Relaxed point defects in AgMoO3 (Pm-3m)

Each is one defect in a periodic cell, named by the atoms that it adds and removes. Nearby atoms may have rearranged, and its site needn't be the most stable one. Unless it was free, the lattice is the bulk crystal's, which may come from another functional.

One O vacancy (Ag12Mo12O35), relaxed in r2SCAN:
59
Lattice="3.8874 7.7749 3.8874 3.8874 3.8874 -7.7749 -7.7749 3.8874 3.8874" pbc="T T T"
Ag 3.924 4.316 -7.359
Mo 1.725 5.819 -5.847
Ag 3.851 7.346 -4.304
O -1.954 5.833 -3.868
O 1.806 5.822 -3.891
Ag 0 7.775 -3.887
O 5.831 9.719 -3.887
Ag -0.012 3.851 -3.835
O 3.886 5.823 -2.054
Mo 2.048 9.706 -1.972
O 3.932 9.687 -1.987
Mo 5.858 9.693 -1.961
O 5.745 11.675 -1.955
O 1.944 3.887 -1.944
Mo -1.903 5.819 -1.923
O 0.012 5.793 -1.887
Mo 1.93 5.819 -1.924
O -3.879 5.916 -1.923
O -1.814 7.781 -1.934
O 1.968 7.761 -1.947
Mo -1.725 9.731 -1.928
O 0.103 9.704 -1.933
O -1.858 11.65 -1.933
O 1.944 11.662 -1.944
O 0.002 1.952 -1.833
Ag -3.892 8.179 -0.395
O -1.944 5.831 0
O 1.989 5.833 0.008
Ag 0.031 7.725 0.028
Ag 3.887 7.775 0
O -1.855 9.723 -0.015
O 2.027 9.714 -0.002
O 5.785 9.717 -0.008
Ag 0.037 11.706 0.036
Ag 0.005 3.483 0.395
O -2.073 3.881 1.934
O -0.009 5.746 1.923
Mo -5.818 5.843 1.924
Mo -1.984 5.844 1.923
O -3.899 5.869 1.887
O -1.921 7.776 1.944
O 1.896 7.779 1.941
O 0 9.719 1.944
Mo 1.931 9.722 1.922
O -1.896 11.658 1.946
O 1.921 11.662 1.944
Mo 1.917 5.857 1.961
Mo -1.931 9.715 1.965
Ag -3.875 7.811 3.835
O -5.694 5.84 3.891
O -1.933 5.829 3.868
Ag -0.037 7.732 3.852
O -2.027 9.723 3.89
O 1.855 9.714 3.902
Ag -0.031 11.712 3.859
O -0.103 9.733 5.821
O -1.968 11.676 5.835
Mo -2.048 9.731 5.86
O -3.932 9.751 5.874
